Relaxed surfaces of Cd3Te2Se (Cc)

Miller indices refer to the conventional cell with roughly a = 7.9 Å, b = 13.7 Å, c = 7.9 Å, beta = 109.4°. A slab's termination, or an adsorbate's site, needn't be the most stable one. Unless it was free, the lattice is the bulk crystal's, which may come from another functional.

A (010) slab with H added as an adsorbate (12 Cd, 1 H, 4 Se and 8 Te atoms), relaxed in r2SCAN+rVV10 with the first 16 atoms held:
25
Lattice="7.8007 0 0 -2.5892 7.3657 0 0 0 25.8655" pbc="T T F"
Te 0.031 2.862 5.784
Se 2.661 6.503 5.837
Cd 7.482 0.227 6.567
Cd 2.403 4.042 6.615
Cd 1.492 7.344 8.019
Cd -1.043 3.618 8.253
Te 4.063 2.764 8.425
Te -1.148 6.442 8.36
Se 0.151 2.784 10.519
Te 2.729 6.462 10.452
Cd 0.139 0.125 10.654
Cd 2.675 3.644 10.756
Cd -1.225 3.644 12.61
Cd 4.039 0.125 12.712
Se 4.051 2.784 12.846
Te -1.171 6.462 12.913
Te 0.068 2.517 14.911
Cd 2.658 3.565 15.07
Te 2.643 6.427 15.06
Cd -2.399 7.011 15.411
Cd 5.927 4.148 16.134
Cd 3.726 0.504 16.827
Te 3.808 3.096 17.628
Se -1.133 6.939 17.797
H 1.089 0.918 18.301

A (010) slab with H added as an adsorbate (12 Cd, 1 H, 4 Se and 8 Te atoms, net moment 0.9 μB), relaxed in r2SCAN+rVV10 with the first 16 atoms held:
25
Lattice="7.8007 0 0 -2.5892 7.3657 0 0 0 25.8655" pbc="T T F"
Te 0.031 2.862 5.784
Se 2.661 6.503 5.837
Cd 7.482 0.227 6.567
Cd 2.403 4.042 6.615
Cd 1.492 7.344 8.019
Cd -1.043 3.618 8.253
Te 4.063 2.764 8.425
Te -1.148 6.442 8.36
Se 0.151 2.784 10.519
Te 2.729 6.462 10.452
Cd 0.139 0.125 10.654
Cd 2.675 3.644 10.756
Cd -1.225 3.644 12.61
Cd 4.039 0.125 12.712
Se 4.051 2.784 12.846
Te -1.171 6.462 12.913
Te 0.101 2.489 14.881
Cd 2.664 3.591 15.063
Te 2.63 6.447 15.08
Cd -2.393 6.988 15.46
Cd 5.987 4.113 16.112
Cd 3.659 0.489 16.843
Te 3.853 3.105 17.591
Se -1.185 6.988 17.902
H 1.094 0.988 18.362

A (010) slab with H added as an adsorbate (12 Cd, 1 H, 4 Se and 8 Te atoms), relaxed in r2SCAN+rVV10 with the first 16 atoms held:
25
Lattice="7.8007 0 0 -2.5892 7.3657 0 0 0 25.8655" pbc="T T F"
Te 0.031 2.862 5.784
Se 2.661 6.503 5.837
Cd 7.482 0.227 6.567
Cd 2.403 4.042 6.615
Cd 1.492 7.344 8.019
Cd -1.043 3.618 8.253
Te 4.063 2.764 8.425
Te -1.148 6.442 8.36
Se 0.151 2.784 10.519
Te 2.729 6.462 10.452
Cd 0.139 0.125 10.654
Cd 2.675 3.644 10.756
Cd -1.225 3.644 12.61
Cd 4.039 0.125 12.712
Se 4.051 2.784 12.846
Te -1.171 6.462 12.913
Te 0.047 2.783 15.029
Cd 2.707 3.612 14.976
Te 2.727 6.434 15.035
Cd -2.399 7.328 15.332
H 5.4 2.447 16.115
Cd 3.45 0.131 16.773
Te 4.242 2.791 17.283
Cd -0.708 4.191 17.462
Se -1.386 6.741 17.676

A (010) slab with H added as an adsorbate (12 Cd, 1 H, 4 Se and 8 Te atoms, net moment 1 μB), relaxed in r2SCAN+rVV10 with the first 16 atoms held:
25
Lattice="7.8007 0 0 -2.5892 7.3657 0 0 0 25.8655" pbc="T T F"
Te 0.031 2.862 5.784
Se 2.661 6.503 5.837
Cd 7.482 0.227 6.567
Cd 2.403 4.042 6.615
Cd 1.492 7.344 8.019
Cd -1.043 3.618 8.253
Te 4.063 2.764 8.425
Te -1.148 6.442 8.36
Se 0.151 2.784 10.519
Te 2.729 6.462 10.452
Cd 0.139 0.125 10.654
Cd 2.675 3.644 10.756
Cd -1.225 3.644 12.61
Cd 4.039 0.125 12.712
Se 4.051 2.784 12.846
Te -1.171 6.462 12.913
Te 0.075 2.752 14.991
Cd 2.731 3.643 14.985
Te 2.713 6.48 15.058
Cd -2.389 7.299 15.344
H 5.513 2.832 16.528
Cd 3.497 0.295 16.82
Te 4.087 2.945 17.404
Cd -0.022 4.293 17.466
Se -1.29 6.627 17.61

A (010) slab with H added as an adsorbate (12 Cd, 1 H, 4 Se and 8 Te atoms, net moment 1 μB), relaxed in r2SCAN+rVV10 with the first 16 atoms held:
25
Lattice="7.8007 0 0 -2.5892 7.3657 0 0 0 25.8655" pbc="T T F"
Te 0.031 2.862 5.784
Se 2.661 6.503 5.837
Cd 7.482 0.227 6.567
Cd 2.403 4.042 6.615
Cd 1.492 7.344 8.019
Cd -1.043 3.618 8.253
Te 4.063 2.764 8.425
Te -1.148 6.442 8.36
Se 0.151 2.784 10.519
Te 2.729 6.462 10.452
Cd 0.139 0.125 10.654
Cd 2.675 3.644 10.756
Cd -1.225 3.644 12.61
Cd 4.039 0.125 12.712
Se 4.051 2.784 12.846
Te -1.171 6.462 12.913
Te 0.122 2.611 14.942
Te 2.605 6.401 15.047
Cd 2.8 3.551 15.124
H 5.262 5.133 15.235
Cd -2.482 7.163 15.414
Cd 6.244 4.061 16.642
Cd 3.529 0.274 16.887
Te 3.894 2.894 17.619
Se -1.228 6.478 17.65

A (010) slab with H added as an adsorbate (12 Cd, 1 H, 4 Se and 8 Te atoms, net moment 1 μB), relaxed in r2SCAN+rVV10 with the first 16 atoms held:
25
Lattice="7.8007 0 0 -2.5892 7.3657 0 0 0 25.8655" pbc="T T F"
Te 0.031 2.862 5.784
Se 2.661 6.503 5.837
Cd 7.482 0.227 6.567
Cd 2.403 4.042 6.615
Cd 1.492 7.344 8.019
Cd -1.043 3.618 8.253
Te 4.063 2.764 8.425
Te -1.148 6.442 8.36
Se 0.151 2.784 10.519
Te 2.729 6.462 10.452
Cd 0.139 0.125 10.654
Cd 2.675 3.644 10.756
Cd -1.225 3.644 12.61
Cd 4.039 0.125 12.712
Se 4.051 2.784 12.846
Te -1.171 6.462 12.913
Te 0.212 2.718 14.915
Te 2.72 6.464 15.033
Cd 2.902 3.641 15.122
Cd -2.415 7.281 15.358
Cd 3.571 0.268 16.865
Cd -1.359 3.966 17.113
H 0.171 2.994 17.38
Te 3.917 2.913 17.606
Se -1.256 6.533 17.556

A (010) slab with H added as an adsorbate (12 Cd, 1 H, 4 Se and 8 Te atoms, net moment 0.1 μB), relaxed in r2SCAN+rVV10 with the first 16 atoms held:
25
Lattice="7.8007 0 0 -2.5892 7.3657 0 0 0 25.8655" pbc="T T F"
Te 0.031 2.862 5.784
Se 2.661 6.503 5.837
Cd 7.482 0.227 6.567
Cd 2.403 4.042 6.615
Cd 1.492 7.344 8.019
Cd -1.043 3.618 8.253
Te 4.063 2.764 8.425
Te -1.148 6.442 8.36
Se 0.151 2.784 10.519
Te 2.729 6.462 10.452
Cd 0.139 0.125 10.654
Cd 2.675 3.644 10.756
Cd -1.225 3.644 12.61
Cd 4.039 0.125 12.712
Se 4.051 2.784 12.846
Te -1.171 6.462 12.913
Te 0.344 2.974 14.952
Te 2.41 6.221 15.067
H 6.42 0.156 15.227
Cd 3.144 3.462 15.229
Cd 0.473 0.178 15.394
Cd -1.324 4.101 16.837
Cd 3.59 0.227 17.025
Te 4.14 2.842 17.73
Se -1.273 6.555 17.673

A (010) slab (12 Cd, 4 Se and 8 Te atoms), relaxed in r2SCAN+rVV10 with the first 16 atoms held:
24
Lattice="7.8007 0 0 -2.5892 7.3657 0 0 0 25.8655" pbc="T T F"
Te 0.031 2.862 5.784
Se 2.661 6.503 5.837
Cd 7.482 0.227 6.567
Cd 2.403 4.042 6.615
Cd 1.492 7.344 8.019
Cd -1.043 3.618 8.253
Te 4.063 2.764 8.425
Te -1.148 6.442 8.36
Se 0.151 2.784 10.519
Te 2.729 6.462 10.452
Cd 0.139 0.125 10.654
Cd 2.675 3.644 10.756
Cd -1.225 3.644 12.61
Cd 4.039 0.125 12.712
Se 4.051 2.784 12.846
Te -1.171 6.462 12.913
Te 0.163 2.764 14.943
Te 2.758 6.446 15.008
Cd 2.858 3.621 15.113
Cd -2.402 7.344 15.349
Cd 3.59 0.233 16.805
Cd 6.303 4.033 16.761
Se -1.229 6.498 17.529
Te 3.923 2.87 17.589
